Relaxed structures from a DFT study of these cases:
- MoO2Br2 adsorbed on a full inhibitor layer of acetic acid (bound by AcOH + OH* → C2H3O2* + H2O; 3.4 per nm²) on amorphous SiO2 with 4.1 OH per nm²
- the reaction O-H* + MoO2Br2 → O-MoO2Br* + HBr at a full inhibitor layer of acetic acid (bound by AcOH + OH* → C2H3O2* + H2O; 3.4 per nm²) on amorphous SiO2 with 4.1 OH per nm²
- the reaction [C2H3O2]* + MoO2Br2 → Br* + [C2H3O2]MoO2Br at a full inhibitor layer of acetic acid (bound by AcOH + OH* → C2H3O2* + H2O; 3.4 per nm²) on amorphous SiO2 with 4.1 OH per nm²
- MoO2Br2 adsorbed on a full inhibitor layer of acetic acid (bound by AcOH + OH* → C2H3O2* + H2O; 3.4 per nm²), less one molecule per cell, on amorphous SiO2 with 4.1 OH per nm²
- the reaction O-H* + MoO2Br2 → O-MoO2Br* + HBr at a full inhibitor layer of acetic acid (bound by AcOH + OH* → C2H3O2* + H2O; 3.4 per nm²), less one molecule per cell, on amorphous SiO2 with 4.1 OH per nm²
- the reaction [C2H3O2]* + MoO2Br2 → Br* + [C2H3O2]MoO2Br at a full inhibitor layer of acetic acid (bound by AcOH + OH* → C2H3O2* + H2O; 3.4 per nm²), less one molecule per cell, on amorphous SiO2 with 4.1 OH per nm²

They can include metastable forms and reference structures, such as a clean host or a free molecule. Learned potentials proposed many of the starting structures, and made any amorphous part.

A slab (BrC8H19O63Si29), relaxed in r2SCAN+rVV10 with the first 34 atoms held:
120
Lattice="12.0481 0 0 -0.1842 12.0409 0 0 0 27.5" pbc="T T F"
H 6.495 8.504 6
H 1.397 2.37 6.221
H 5.891 4.253 6.189
H 11.44 11.547 6.235
O 0.269 11.591 6.618
O 0.771 2.226 6.933
O 8.161 3.645 7.092
H 10.633 4.226 7.212
Si 6.606 3.958 7.436
Si 6.571 8.685 7.449
Si 0.771 0.764 7.654
O 7.192 10.182 7.743
H 2.94 4.14 7.884
Si 9.444 3.98 8.027
O 5.941 2.668 8.148
O 7.549 7.546 8.092
O 5.076 8.57 8.086
O 2.237 0.405 8.21
O 6.488 5.182 8.481
O 9.145 0.083 8.704
O 11.695 0.874 8.784
O 9.067 5.368 8.81
O 3.884 10.753 8.875
O 9.703 2.679 8.951
Si 7.654 6.183 8.968
Si 7.948 10.878 9
Si 3.326 0.06 9.347
Si 10.2 1.178 9.301
Si 4.285 9.267 9.312
O 8.806 9.659 9.647
O 2.968 8.441 9.835
O 6.863 11.426 10.101
O 5.329 9.28 10.562
O 2.308 11.819 10.685
Si 3.006 4.298 9.33
O 3.009 5.893 9.468
O 4.47 1.164 9.659
Si 5.355 2.518 9.658
O 4.374 3.747 9.988
O 1.796 3.595 10.149
O 7.307 6.462 10.519
Si 2.854 7.024 10.579
O 6.532 2.636 10.775
O 10.335 1.098 10.904
Si 9.203 9.475 11.214
O 1.416 6.798 11.296
O 10.69 10.004 11.48
O 11.734 3.28 11.556
O 4.139 7.035 11.584
Si 1.303 3.315 11.671
O 9.011 7.964 11.736
Si 7.108 11.478 11.713
O 9.036 3.176 11.75
Si 10.451 2.372 11.913
Si 4.974 8.405 11.921
Si 7.597 2.454 11.977
Si 7.669 7.081 11.961
Si 2.003 0.291 12.134
O 7.907 0.873 12.077
O 8.196 10.37 12.09
O 1.966 1.923 12.211
O 0.315 11.823 12.347
O 6.409 7.959 12.524
O 1.722 4.576 12.636
O 5.878 11.243 12.742
Si 1.187 6.114 12.755
Si 11.418 10.607 12.789
O 3.984 9.244 12.882
O 7.971 5.924 13.034
O 11.718 6.111 13.342
O 0.244 9.363 13.335
O 2.742 11.608 13.255
O 10.723 1.821 13.396
O 7.066 2.842 13.464
O 1.934 7.18 13.746
O 10.346 11.25 13.851
Si 3.352 10.278 13.964
H 5.605 4.816 14.102
H 5.062 6.458 14.404
Si 1.136 8.48 14.361
Si 5.906 11.346 14.385
Si 10.275 0.708 14.463
Si 8.546 5.702 14.526
O 9.188 4.229 14.607
O 6.158 0.845 14.806
O 8.734 1.061 14.828
Si 7.355 1.917 14.782
C 5.2 5.479 14.868
Si 11.289 6.495 14.878
O 9.706 6.797 14.874
O 2.269 9.496 14.891
O 7.171 10.435 14.918
O 4.535 10.734 14.948
H 4.244 5.107 15.225
O 0.055 7.826 15.385
H 9.37 3.897 15.52
O 7.424 5.992 15.674
H 9.444 9.544 15.717
O 11.727 5.242 15.824
C 6.151 5.608 16.013
O 7.162 2.805 16.136
C 7.607 10.499 16.216
Br 11.482 0.888 16.269
H 8.245 8.497 16.447
C 8.677 9.5 16.491
O 7.142 11.282 17.002
O 9.106 3.364 17.098
C 7.955 3.002 17.219
C 11.734 5.054 17.193
O 5.882 5.452 17.168
H 9.103 9.677 17.474
H 9.834 5.927 17.627
O 0.341 4.172 17.656
H 11.199 7.036 17.781
C 10.871 6.009 17.96
H 6.918 1.719 18.522
C 7.255 2.758 18.501
H 6.37 3.394 18.538
H 10.931 5.782 19.02
H 7.917 2.966 19.335

A molecule (BrC2H3MoO4), relaxed in r2SCAN+rVV10:
11
BrC2H3MoO4
C 1.602 -0.347 -0.54
C 0.476 0.302 -1.278
O -0.744 0.171 -0.632
O 0.526 0.874 -2.32
H 2.522 -0.23 -1.104
H 1.381 -1.405 -0.393
H 1.707 0.103 0.449
Mo -1.561 0.055 1.048
O -2.111 -1.512 1.305
O -0.411 0.385 2.232
Br -3.387 1.604 1.234

A slab (Br2C8H20MoO66Si29), relaxed in r2SCAN+rVV10 with the first 34 atoms held:
126
Lattice="12.0481 0 0 -0.1842 12.0409 0 0 0 27.5" pbc="T T F"
H 6.495 8.504 6
H 1.397 2.37 6.221
H 5.891 4.253 6.189
H 11.44 11.547 6.235
O 0.269 11.591 6.618
O 0.771 2.226 6.933
O 8.161 3.645 7.092
H 10.633 4.226 7.212
Si 6.606 3.958 7.436
Si 6.571 8.685 7.449
Si 0.771 0.764 7.654
O 7.192 10.182 7.743
H 2.94 4.14 7.884
Si 9.444 3.98 8.027
O 5.941 2.668 8.148
O 7.549 7.546 8.092
O 5.076 8.57 8.086
O 2.237 0.405 8.21
O 6.488 5.182 8.481
O 9.145 0.083 8.704
O 11.695 0.874 8.784
O 9.067 5.368 8.81
O 3.884 10.753 8.875
O 9.703 2.679 8.951
Si 7.654 6.183 8.968
Si 7.948 10.878 9
Si 3.326 0.06 9.347
Si 10.2 1.178 9.301
Si 4.285 9.267 9.312
O 8.806 9.659 9.647
O 2.968 8.441 9.835
O 6.863 11.426 10.101
O 5.329 9.28 10.562
O 2.308 11.819 10.685
Si 2.999 4.301 9.327
O 2.996 5.896 9.467
O 4.47 1.166 9.663
Si 5.348 2.525 9.653
O 4.369 3.752 9.985
O 1.794 3.583 10.14
O 7.316 6.462 10.52
Si 2.844 7.023 10.584
O 6.541 2.669 10.75
O 10.342 1.108 10.907
Si 9.205 9.489 11.219
O 1.417 6.777 11.314
O 10.687 10.023 11.506
O 11.749 3.285 11.571
O 4.142 7.033 11.578
Si 1.322 3.314 11.67
O 9.013 7.976 11.742
Si 7.107 11.494 11.711
O 9.048 3.189 11.758
Si 10.463 2.381 11.918
Si 4.98 8.398 11.917
O 7.893 0.901 12.047
Si 7.597 2.483 11.953
Si 7.675 7.085 11.958
Si 2.015 0.286 12.137
O 8.2 10.392 12.095
O 1.98 1.918 12.209
O 0.332 11.815 12.377
O 6.417 7.961 12.52
O 1.767 4.566 12.628
Si 1.225 6.1 12.792
Si 11.422 10.61 12.821
O 5.889 11.268 12.757
O 4.015 9.238 12.895
O 7.968 5.927 13.034
O 2.777 11.594 13.23
O 10.737 1.835 13.408
O 7.031 2.886 13.428
O 11.759 6.045 13.399
O 0.216 9.352 13.376
O 1.956 7.225 13.72
O 10.37 11.276 13.889
Si 3.37 10.272 13.963
H 5.583 4.851 14.064
H 5.117 6.521 14.332
Si 10.212 0.724 14.442
Si 1.143 8.484 14.386
Si 5.891 11.393 14.396
Si 8.543 5.713 14.525
O 9.189 4.233 14.583
O 8.653 1.063 14.7
Si 7.305 1.947 14.732
O 6.083 0.905 14.797
C 5.191 5.543 14.812
Si 11.286 6.491 14.9
O 9.706 6.807 14.854
O 2.286 9.503 14.892
O 7.16 10.52 14.976
O 4.539 10.746 14.959
H 4.206 5.229 15.149
H 9.503 3.911 15.446
O 0.098 7.772 15.411
O 1.589 4.988 15.651
O 7.421 5.961 15.68
Br 1.959 1.42 15.808
H 9.465 9.597 15.776
O 10.917 0.898 15.914
C 6.117 5.647 15.979
O 7.197 2.819 16.123
O 11.458 5.311 16.052
O -0.039 10.547 16.237
C 7.679 10.648 16.237
C 0.645 4.848 16.389
H 10.427 1.534 16.47
H 8.198 8.604 16.47
C 8.678 9.583 16.531
O 9.261 2.882 16.994
O 7.348 11.539 16.976
O 5.805 5.526 17.129
Mo 0.548 11.844 17.135
C 8.051 2.87 17.159
H 9.1 9.736 17.52
C 0.656 4.211 17.735
H 11.904 3.473 17.81
H 1.624 3.759 17.929
O 1.804 11.193 18.03
C 7.37 2.951 18.471
H 6.728 3.835 18.467
H 0.445 4.981 18.48
H 6.725 2.078 18.582
Br 11.313 0.494 18.952
H 8.099 3.001 19.273

A slab (Br2C8H20MoO66Si29), relaxed in r2SCAN+rVV10 with the first 34 atoms held:
126
Lattice="12.0481 0 0 -0.1842 12.0409 0 0 0 27.5" pbc="T T F"
H 6.495 8.504 6
H 1.397 2.37 6.221
H 5.891 4.253 6.189
H 11.44 11.547 6.235
O 0.269 11.591 6.618
O 0.771 2.226 6.933
O 8.161 3.645 7.092
H 10.633 4.226 7.212
Si 6.606 3.958 7.436
Si 6.571 8.685 7.449
Si 0.771 0.764 7.654
O 7.192 10.182 7.743
H 2.94 4.14 7.884
Si 9.444 3.98 8.027
O 5.941 2.668 8.148
O 7.549 7.546 8.092
O 5.076 8.57 8.086
O 2.237 0.405 8.21
O 6.488 5.182 8.481
O 9.145 0.083 8.704
O 11.695 0.874 8.784
O 9.067 5.368 8.81
O 3.884 10.753 8.875
O 9.703 2.679 8.951
Si 7.654 6.183 8.968
Si 7.948 10.878 9
Si 3.326 0.06 9.347
Si 10.2 1.178 9.301
Si 4.285 9.267 9.312
O 8.806 9.659 9.647
O 2.968 8.441 9.835
O 6.863 11.426 10.101
O 5.329 9.28 10.562
O 2.308 11.819 10.685
Si 3 4.301 9.328
O 2.997 5.895 9.467
O 4.47 1.167 9.663
Si 5.35 2.525 9.655
O 4.37 3.752 9.986
O 1.795 3.585 10.146
O 7.309 6.467 10.513
Si 2.846 7.024 10.583
O 6.54 2.673 10.756
O 10.342 1.105 10.908
Si 9.203 9.496 11.22
O 1.414 6.777 11.308
O 10.685 10.027 11.508
O 11.75 3.278 11.578
O 4.139 7.033 11.58
Si 1.322 3.31 11.675
O 9.016 7.98 11.737
Si 7.101 11.498 11.713
O 9.051 3.188 11.762
Si 10.462 2.374 11.922
Si 7.68 7.089 11.945
Si 4.981 8.397 11.923
O 7.892 0.904 12.047
Si 7.597 2.486 11.961
Si 2.015 0.282 12.14
O 8.193 10.394 12.094
O 1.983 1.916 12.213
O 0.329 11.818 12.375
O 6.419 7.949 12.518
O 1.756 4.566 12.635
O 5.876 11.281 12.749
Si 1.214 6.102 12.782
Si 11.419 10.615 12.823
O 4.015 9.237 12.897
O 7.991 5.911 12.996
O 2.766 11.583 13.234
O 10.73 1.836 13.417
O 7.045 2.9 13.438
O 11.746 6.047 13.39
O 0.208 9.353 13.382
O 1.94 7.219 13.722
H 5.343 5.31 13.776
O 10.367 11.279 13.89
Si 3.373 10.266 13.972
Si 10.2 0.722 14.449
Si 1.137 8.486 14.389
Si 5.886 11.401 14.392
Si 8.523 5.706 14.501
O 9.165 4.224 14.634
O 8.642 1.061 14.705
Si 7.303 1.954 14.742
H 4.058 6.113 14.728
O 6.077 0.916 14.793
C 5.021 5.613 14.776
Si 11.274 6.496 14.888
O 9.689 6.79 14.859
O 2.285 9.496 14.897
O 7.171 10.532 14.935
O 4.532 10.765 14.961
H 9.766 4.076 15.375
H 4.943 4.698 15.369
C 6.045 6.513 15.379
O 0.088 7.766 15.412
O 7.283 5.902 15.536
O 1.588 5.019 15.74
H 9.431 9.575 15.745
Br 1.913 1.442 15.787
O 5.878 7.634 15.757
O 10.884 0.903 15.93
O 11.427 5.284 16.019
O 7.164 2.832 16.13
O -0.049 10.549 16.229
C 7.632 10.608 16.221
C 0.609 4.837 16.416
H 8.153 8.585 16.438
H 10.33 1.49 16.487
C 8.647 9.557 16.504
O 7.238 11.448 16.988
O 9.194 2.752 17.101
C 8.01 3.029 17.146
Mo 0.518 11.855 17.124
H 9.07 9.706 17.494
C 0.549 4.167 17.745
H 11.807 3.414 17.754
H 1.51 3.723 17.987
H 6.953 4.632 18.019
O 1.79 11.226 18.012
C 7.342 3.657 18.32
H 0.28 4.914 18.495
H 6.491 3.045 18.62
Br 11.289 0.467 18.961
H 8.045 3.767 19.139

A slab (Br2C8H20MoO66Si29), relaxed in r2SCAN+rVV10 with the first 34 atoms held:
126
Lattice="12.0481 0 0 -0.1842 12.0409 0 0 0 27.5" pbc="T T F"
H 6.495 8.504 6
H 1.397 2.37 6.221
H 5.891 4.253 6.189
H 11.44 11.547 6.235
O 0.269 11.591 6.618
O 0.771 2.226 6.933
O 8.161 3.645 7.092
H 10.633 4.226 7.212
Si 6.606 3.958 7.436
Si 6.571 8.685 7.449
Si 0.771 0.764 7.654
O 7.192 10.182 7.743
H 2.94 4.14 7.884
Si 9.444 3.98 8.027
O 5.941 2.668 8.148
O 7.549 7.546 8.092
O 5.076 8.57 8.086
O 2.237 0.405 8.21
O 6.488 5.182 8.481
O 9.145 0.083 8.704
O 11.695 0.874 8.784
O 9.067 5.368 8.81
O 3.884 10.753 8.875
O 9.703 2.679 8.951
Si 7.654 6.183 8.968
Si 7.948 10.878 9
Si 3.326 0.06 9.347
Si 10.2 1.178 9.301
Si 4.285 9.267 9.312
O 8.806 9.659 9.647
O 2.968 8.441 9.835
O 6.863 11.426 10.101
O 5.329 9.28 10.562
O 2.308 11.819 10.685
Si 2.996 4.303 9.329
O 2.989 5.898 9.466
O 4.47 1.167 9.665
Si 5.348 2.528 9.655
O 4.366 3.754 9.984
O 1.792 3.588 10.147
O 7.308 6.472 10.511
Si 2.845 7.024 10.587
O 6.536 2.674 10.76
O 10.336 1.105 10.908
Si 9.212 9.497 11.216
O 1.417 6.777 11.322
O 10.696 10.029 11.501
O 11.746 3.276 11.572
O 4.146 7.029 11.574
Si 1.319 3.313 11.676
O 9.022 7.984 11.732
Si 7.109 11.497 11.711
O 9.045 3.19 11.769
Si 10.457 2.377 11.921
Si 7.689 7.086 11.945
Si 4.989 8.389 11.919
Si 7.589 2.491 11.967
Si 2.02 0.286 12.14
O 7.884 0.907 12.054
O 8.21 10.403 12.094
O 1.985 1.919 12.213
O 0.336 11.819 12.383
O 6.429 7.951 12.519
O 1.746 4.563 12.644
Si 1.215 6.101 12.799
Si 11.426 10.612 12.821
O 5.89 11.258 12.755
O 4.018 9.233 12.892
O 8.042 5.905 12.976
O 2.781 11.591 13.234
O 10.726 1.837 13.415
O 7.037 2.892 13.448
O 11.749 6.047 13.416
O 0.216 9.353 13.381
O 1.946 7.219 13.734
O 10.37 11.275 13.888
Si 3.374 10.263 13.961
Si 10.206 0.721 14.446
Si 1.14 8.484 14.395
Si 5.891 11.391 14.392
Si 8.519 5.756 14.503
O 8.647 1.05 14.717
Si 7.303 1.949 14.747
O 9.087 4.261 14.712
O 6.081 0.902 14.791
Si 11.272 6.503 14.914
O 9.69 6.829 14.866
O 2.293 9.496 14.895
O 7.17 10.521 14.973
O 4.545 10.735 14.96
O 7.156 6.144 15.366
O 0.09 7.78 15.424
H 9.448 4.041 15.586
Br 1.935 1.454 15.816
O 1.574 5.029 15.808
H 9.546 9.782 15.811
O 10.914 0.884 15.919
O 11.413 5.315 16.06
O 7.188 2.769 16.173
O -0.006 10.547 16.229
C 7.653 10.646 16.242
H 8.351 8.643 16.377
H 10.408 1.51 16.477
C 0.581 4.856 16.468
C 8.73 9.655 16.526
H 4.939 5.727 16.71
C 7.045 5.964 16.7
H 5.474 7.378 16.926
O 7.237 11.48 17.007
O 9.248 2.73 17.063
Mo 0.525 11.864 17.133
C 8.04 2.723 17.215
C 5.692 6.345 17.203
O 7.959 5.533 17.363
H 9.096 9.782 17.54
H 11.725 3.457 17.799
C 0.495 4.178 17.792
H 1.439 3.7 18.036
O 1.785 11.252 18.052
H 5.64 6.224 18.28
C 7.353 2.64 18.527
H 6.495 3.309 18.549
H 0.25 4.931 18.545
H 6.981 1.615 18.623
Br 11.247 0.438 18.949
H 8.046 2.862 19.332

A slab (C8H20O64Si29), relaxed in r2SCAN+rVV10 with the first 34 atoms held:
121
Lattice="12.0481 0 0 -0.1842 12.0409 0 0 0 27.5" pbc="T T F"
H 6.495 8.504 6
H 1.397 2.37 6.221
H 5.891 4.253 6.189
H 11.44 11.547 6.235
O 0.269 11.591 6.618
O 0.771 2.226 6.933
O 8.161 3.645 7.092
H 10.633 4.226 7.212
Si 6.606 3.958 7.436
Si 6.571 8.685 7.449
Si 0.771 0.764 7.654
O 7.192 10.182 7.743
H 2.94 4.14 7.884
Si 9.444 3.98 8.027
O 5.941 2.668 8.148
O 7.549 7.546 8.092
O 5.076 8.57 8.086
O 2.237 0.405 8.21
O 6.488 5.182 8.481
O 9.145 0.083 8.704
O 11.695 0.874 8.784
O 9.067 5.368 8.81
O 3.884 10.753 8.875
O 9.703 2.679 8.951
Si 7.654 6.183 8.968
Si 7.948 10.878 9
Si 3.326 0.06 9.347
Si 10.2 1.178 9.301
Si 4.285 9.267 9.312
O 8.806 9.659 9.647
O 2.968 8.441 9.835
O 6.863 11.426 10.101
O 5.329 9.28 10.562
O 2.308 11.819 10.685
Si 2.996 4.301 9.328
O 2.991 5.895 9.473
O 4.471 1.166 9.664
Si 5.35 2.526 9.657
O 4.366 3.751 9.984
O 1.788 3.582 10.137
O 7.31 6.469 10.514
Si 2.842 7.026 10.587
O 6.533 2.669 10.768
O 10.333 1.099 10.906
Si 9.21 9.492 11.213
O 1.411 6.786 11.316
O 10.698 10.017 11.479
O 11.739 3.273 11.57
O 4.136 7.037 11.583
Si 1.309 3.313 11.665
O 9.017 7.982 11.734
Si 7.11 11.493 11.711
O 9.045 3.183 11.767
Si 10.455 2.365 11.926
Si 7.683 7.086 11.949
Si 4.982 8.396 11.923
Si 7.592 2.483 11.973
Si 2.013 0.294 12.134
O 7.887 0.899 12.056
O 8.208 10.396 12.092
O 1.976 1.924 12.21
O 0.33 11.821 12.355
O 6.42 7.95 12.521
O 1.74 4.569 12.623
Si 1.216 6.104 12.789
Si 11.425 10.611 12.793
O 5.89 11.258 12.756
O 4.007 9.251 12.89
O 8.046 5.915 12.988
O 0.231 9.358 13.35
O 2.761 11.616 13.252
O 10.726 1.82 13.413
O 11.751 6.073 13.41
O 7.058 2.875 13.461
O 1.958 7.223 13.72
O 10.375 11.249 13.866
Si 3.363 10.282 13.96
Si 1.15 8.488 14.36
Si 5.894 11.383 14.393
Si 10.248 0.698 14.468
Si 8.54 5.744 14.507
O 8.677 1.023 14.736
O 9.123 4.255 14.692
O 6.112 0.887 14.81
Si 7.342 1.928 14.755
Si 11.287 6.52 14.913
O 9.702 6.824 14.887
O 2.272 9.517 14.893
O 7.162 10.491 14.963
O 4.536 10.746 14.959
O 7.177 6.109 15.384
O 0.092 7.819 15.408
H 9.461 3.996 15.566
O 1.596 4.988 15.596
H 9.546 9.792 15.767
O 11.034 0.785 15.876
O 11.473 5.317 16.04
O 7.233 2.761 16.176
C 7.639 10.594 16.234
C 0.634 4.749 16.283
H 8.39 8.609 16.321
H 10.623 1.397 16.5
C 8.744 9.627 16.489
C 7.085 5.943 16.718
H 4.981 5.677 16.752
O 9.303 2.744 17.045
H 5.497 7.337 16.952
O 7.196 11.389 17.025
C 8.099 2.717 17.208
C 5.732 6.309 17.233
H 11.805 3.169 17.405
O 8.011 5.536 17.379
H 1.538 3.303 17.549
C 0.605 3.849 17.471
H 9.115 9.74 17.503
H 5.695 6.194 18.312
H 0.447 4.456 18.364
C 7.423 2.613 18.527
H 7.072 1.582 18.627
H 6.553 3.266 18.557
H 8.118 2.851 19.326

A slab (C8H20O64Si29), relaxed in r2SCAN+rVV10 with the first 34 atoms held:
121
Lattice="12.0481 0 0 -0.1842 12.0409 0 0 0 27.5" pbc="T T F"
H 6.495 8.504 6
H 1.397 2.37 6.221
H 5.891 4.253 6.189
H 11.44 11.547 6.235
O 0.269 11.591 6.618
O 0.771 2.226 6.933
O 8.161 3.645 7.092
H 10.633 4.226 7.212
Si 6.606 3.958 7.436
Si 6.571 8.685 7.449
Si 0.771 0.764 7.654
O 7.192 10.182 7.743
H 2.94 4.14 7.884
Si 9.444 3.98 8.027
O 5.941 2.668 8.148
O 7.549 7.546 8.092
O 5.076 8.57 8.086
O 2.237 0.405 8.21
O 6.488 5.182 8.481
O 9.145 0.083 8.704
O 11.695 0.874 8.784
O 9.067 5.368 8.81
O 3.884 10.753 8.875
O 9.703 2.679 8.951
Si 7.654 6.183 8.968
Si 7.948 10.878 9
Si 3.326 0.06 9.347
Si 10.2 1.178 9.301
Si 4.285 9.267 9.312
O 8.806 9.659 9.647
O 2.968 8.441 9.835
O 6.863 11.426 10.101
O 5.329 9.28 10.562
O 2.308 11.819 10.685
Si 2.998 4.298 9.327
O 2.999 5.892 9.473
O 4.471 1.164 9.663
Si 5.35 2.523 9.655
O 4.367 3.748 9.987
O 1.788 3.575 10.128
O 7.315 6.46 10.522
Si 2.842 7.024 10.584
O 6.537 2.663 10.76
O 10.338 1.101 10.905
Si 9.202 9.485 11.217
O 1.41 6.784 11.306
O 10.688 10.012 11.489
O 11.742 3.279 11.571
O 4.133 7.04 11.586
Si 1.313 3.313 11.659
O 9.008 7.974 11.744
Si 7.107 11.49 11.711
O 9.048 3.181 11.758
Si 10.46 2.367 11.925
Si 4.971 8.406 11.92
Si 7.6 2.474 11.959
Si 7.67 7.086 11.962
Si 2.007 0.293 12.132
O 7.896 0.893 12.051
O 8.197 10.385 12.094
O 1.973 1.923 12.208
O 0.323 11.818 12.349
O 6.408 7.961 12.523
O 1.762 4.569 12.606
Si 1.227 6.101 12.782
Si 11.422 10.609 12.798
O 5.884 11.267 12.753
O 3.999 9.257 12.89
O 7.973 5.936 13.046
O 0.233 9.357 13.348
O 2.752 11.619 13.254
O 10.733 1.815 13.408
O 7.051 2.868 13.443
O 11.761 6.066 13.391
O 1.968 7.228 13.705
O 10.38 11.25 13.879
Si 3.356 10.288 13.965
H 5.616 4.783 14.079
H 5.177 6.47 14.267
Si 1.153 8.484 14.356
Si 5.892 11.382 14.393
Si 10.249 0.701 14.471
Si 8.56 5.701 14.53
O 9.216 4.227 14.57
O 8.679 1.034 14.729
Si 7.338 1.924 14.743
O 6.11 0.888 14.812
C 5.222 5.512 14.789
Si 11.302 6.501 14.899
O 9.719 6.795 14.88
O 2.269 9.517 14.894
O 7.152 10.482 14.952
O 4.53 10.753 14.957
H 4.225 5.229 15.116
H 9.512 3.88 15.43
O 0.099 7.803 15.397
O 1.616 4.977 15.479
O 7.44 5.93 15.693
H 9.447 9.574 15.719
O 11.023 0.813 15.884
O 11.517 5.297 16.024
C 6.125 5.645 15.971
O 7.219 2.812 16.126
C 0.691 4.734 16.214
C 7.645 10.578 16.224
H 8.218 8.548 16.429
H 10.591 1.414 16.505
C 8.677 9.537 16.491
O 9.286 2.905 16.988
O 7.265 11.42 16.996
O 5.786 5.565 17.117
C 8.079 2.897 17.157
H 11.987 3.085 17.318
C 0.73 3.83 17.396
H 1.703 3.354 17.465
H 9.111 9.687 17.475
H 0.529 4.413 18.297
H 6.767 3.917 18.436
C 7.397 3.024 18.467
H 6.74 2.164 18.608
H 8.126 3.091 19.268

A slab (C8H20O64Si29), relaxed in r2SCAN+rVV10 with the first 34 atoms held:
121
Lattice="12.0481 0 0 -0.1842 12.0409 0 0 0 27.5" pbc="T T F"
H 6.495 8.504 6
H 1.397 2.37 6.221
H 5.891 4.253 6.189
H 11.44 11.547 6.235
O 0.269 11.591 6.618
O 0.771 2.226 6.933
O 8.161 3.645 7.092
H 10.633 4.226 7.212
Si 6.606 3.958 7.436
Si 6.571 8.685 7.449
Si 0.771 0.764 7.654
O 7.192 10.182 7.743
H 2.94 4.14 7.884
Si 9.444 3.98 8.027
O 5.941 2.668 8.148
O 7.549 7.546 8.092
O 5.076 8.57 8.086
O 2.237 0.405 8.21
O 6.488 5.182 8.481
O 9.145 0.083 8.704
O 11.695 0.874 8.784
O 9.067 5.368 8.81
O 3.884 10.753 8.875
O 9.703 2.679 8.951
Si 7.654 6.183 8.968
Si 7.948 10.878 9
Si 3.326 0.06 9.347
Si 10.2 1.178 9.301
Si 4.285 9.267 9.312
O 8.806 9.659 9.647
O 2.968 8.441 9.835
O 6.863 11.426 10.101
O 5.329 9.28 10.562
O 2.308 11.819 10.685
Si 3.01 4.297 9.329
O 3.016 5.893 9.462
O 4.468 1.164 9.659
Si 5.356 2.516 9.658
O 4.377 3.747 9.989
O 1.801 3.601 10.155
O 7.307 6.463 10.517
Si 2.855 7.022 10.572
O 6.533 2.635 10.772
O 10.339 1.099 10.903
Si 9.202 9.483 11.216
O 1.408 6.788 11.277
O 11.73 3.285 11.545
O 10.682 10.017 11.5
O 4.134 7.034 11.585
O 9.034 3.177 11.742
Si 1.296 3.309 11.669
O 9.019 7.967 11.73
Si 7.104 11.48 11.714
Si 10.449 2.372 11.915
Si 4.98 8.4 11.921
Si 7.599 2.452 11.974
Si 7.681 7.083 11.954
Si 1.999 0.284 12.136
O 7.911 0.872 12.069
O 8.18 10.361 12.092
O 1.959 1.92 12.214
O 0.319 11.808 12.359
O 6.412 7.945 12.523
O 1.709 4.572 12.647
Si 1.174 6.115 12.735
O 5.872 11.257 12.746
Si 11.397 10.618 12.82
O 3.995 9.236 12.89
O 8.009 5.923 13.015
O 2.746 11.601 13.252
O 10.729 1.84 13.396
O 11.715 6.102 13.35
O 0.201 9.352 13.374
O 7.06 2.84 13.456
H 5.791 5.089 13.707
O 1.928 7.181 13.723
O 10.345 11.269 13.88
Si 3.356 10.273 13.964
H 4.654 6.274 14.366
Si 1.126 8.473 14.365
Si 5.904 11.359 14.39
Si 10.303 0.737 14.497
Si 8.539 5.674 14.518
O 9.173 4.2 14.585
C 5.212 5.358 14.585
O 6.159 0.856 14.816
O 8.738 1.073 14.819
Si 7.367 1.922 14.776
H 4.488 4.576 14.81
Si 11.28 6.472 14.89
O 9.698 6.759 14.915
O 2.27 9.481 14.884
O 7.17 10.445 14.915
O 4.532 10.741 14.951
O 0.087 7.767 15.406
H 9.425 3.865 15.477
O 7.355 5.937 15.617
H 2.199 5.672 15.735
H 9.458 9.62 15.708
O 11.214 0.819 15.809
C 6.043 5.604 15.809
O 11.556 5.191 15.867
H 11.486 1.692 16.14
O 7.157 2.823 16.132
C 7.592 10.507 16.218
C 0.553 4.442 16.309
O 0.417 3.256 16.443
H 8.304 8.533 16.458
C 8.701 9.55 16.489
C 1.799 5.199 16.636
O 5.606 5.575 16.925
O 9.17 3.226 17.041
O 7.084 11.255 17.011
H 2.546 4.531 17.054
C 7.982 3.038 17.185
H 1.573 6.005 17.336
H 9.129 9.749 17.467
H 6.469 3.809 18.423
C 7.254 3.052 18.479
H 6.771 2.084 18.623
H 7.94 3.266 19.293
